Relaxed crystal structures

MgCd4O5 (I4/m), relaxed in r2SCAN:
{"group": "I4/m", "cell": {"a": 7.313, "c": 4.622}, "sites": [["Mg", "2a", 0, 0, 0], ["Cd", "8h", 0.2016, 0.4024, 0], ["O", "2b", 0, 0, 0.5], ["O", "8h", 0.2802, 0.0875, 0]]}

MgTiTeO6 (P312), relaxed in r2SCAN:
{"group": "P312", "cell": {"a": 5.064, "c": 4.514}, "sites": [["Mg", "1a", 0, 0, 0], ["Ti", "1d", "1/3", "2/3", 0.5], ["Te", "1f", "2/3", "1/3", 0.5], ["O", "6l", 0.3577, 0.0062, 0.2687]]}

MgTiTeO6 (P312), relaxed in PBE0:
{"group": "P312", "cell": {"a": 5.057, "c": 4.539}, "sites": [["Mg", "1a", 0, 0, 0], ["Ti", "1d", "1/3", "2/3", 0.5], ["Te", "1f", "2/3", "1/3", 0.5], ["O", "6l", 0.359, 0.0059, 0.2711]]}

MgTiTeO6 (P42nm), relaxed in PBE0:
{"group": "P4_2nm", "cell": {"a": 4.624, "c": 9.017}, "sites": [["Mg", "2a", 0, 0, 0], ["Ti", "2a", 0, 0, 0.327], ["Te", "2a", 0, 0, 0.6668], ["O", "4c", 0.1852, 0.1852, 0.503], ["O", "4c", 0.1984, 0.1984, 0.8214], ["O", "4c", 0.2049, 0.2049, 0.1759]]}

MgTa2O6 (P-31m), relaxed in r2SCAN:
{"group": "P-31m", "cell": {"a": 5.185, "c": 4.498}, "sites": [["Mg", "1a", 0, 0, 0], ["Ta", "2d", "1/3", "2/3", 0.5], ["O", "6k", 0.3503, 0, 0.266]]}

Bi2MgO6 (P-31m), relaxed in r2SCAN:
{"group": "P-31m", "cell": {"a": 5.442, "c": 4.511}, "sites": [["Mg", "1a", 0, 0, 0], ["Bi", "2d", "1/3", "2/3", 0.5], ["O", "6k", 0.3401, 0, 0.2527]]}

MgTiTeO6 (P-31c), relaxed in r2SCAN:
{"group": "P-31c", "cell": {"a": 5.064, "c": 9.019}, "sites": [["Mg", "2b", 0, 0, 0], ["Ti", "2c", "1/3", "2/3", 0.25], ["Te", "2d", "2/3", "1/3", 0.25], ["O", "12i", 0.3578, 0.0065, 0.1342]]}

MgTi(BO3)2 (R-3), relaxed in r2SCAN:
{"group": "R-3", "cell": {"a": 4.644, "c": 14.571}, "sites": [["Mg", "3a", 0, 0, 0], ["Ti", "3b", 0, 0, 0.5], ["B", "6c", 0, 0, 0.2462], ["O", "18f", 0.2874, -0.017, 0.2466]]}

MgTiTeO6 (P42nm), relaxed in r2SCAN:
{"group": "P4_2nm", "cell": {"a": 4.629, "c": 9.029}, "sites": [["Mg", "2a", 0, 0, 0], ["Ti", "2a", 0, 0, 0.3271], ["Te", "2a", 0, 0, 0.6667], ["O", "4c", 0.1864, 0.1864, 0.503], ["O", "4c", 0.1978, 0.1978, 0.8222], ["O", "4c", 0.2047, 0.2047, 0.1749]]}

MgTiTeO6 (P321), relaxed in r2SCAN:
{"group": "P321", "cell": {"a": 8.573, "c": 4.637}, "sites": [["Mg", "3e", 0.634, 0, 0], ["Ti", "3f", 0.3023, 0, 0.5], ["Te", "1a", 0, 0, 0], ["Te", "2d", "1/3", "2/3", 0.5112], ["O", "6g", 0.104, 0.8908, 0.7703], ["O", "6g", 0.4638, 0.5821, 0.7294], ["O", "6g", 0.2274, 0.7787, 0.2828]]}

MgTiTeO6 (P321), relaxed in r2SCAN:
{"group": "P321", "cell": {"a": 8.54, "c": 4.559}, "sites": [["Ti", "3e", 0.6385, 0, 0], ["Mg", "3f", 0.2984, 0, 0.5], ["Te", "1a", 0, 0, 0], ["Te", "2d", "1/3", "2/3", 0.4974], ["O", "6g", 0.0927, 0.8743, 0.7786], ["O", "6g", 0.4451, 0.5641, 0.7415], ["O", "6g", 0.2166, 0.7648, 0.2686]]}

MgTa2O6 (P321), relaxed in r2SCAN:
{"group": "P321", "cell": {"a": 8.778, "c": 4.64}, "sites": [["Mg", "3e", 0.6371, 0, 0], ["Ta", "3f", 0.3076, 0, 0.5], ["Ta", "1a", 0, 0, 0], ["Ta", "2d", "1/3", "2/3", 0.5095], ["O", "6g", 0.1066, 0.8906, 0.7641], ["O", "6g", 0.4641, 0.5787, 0.7299], ["O", "6g", 0.2248, 0.7807, 0.2758]]}
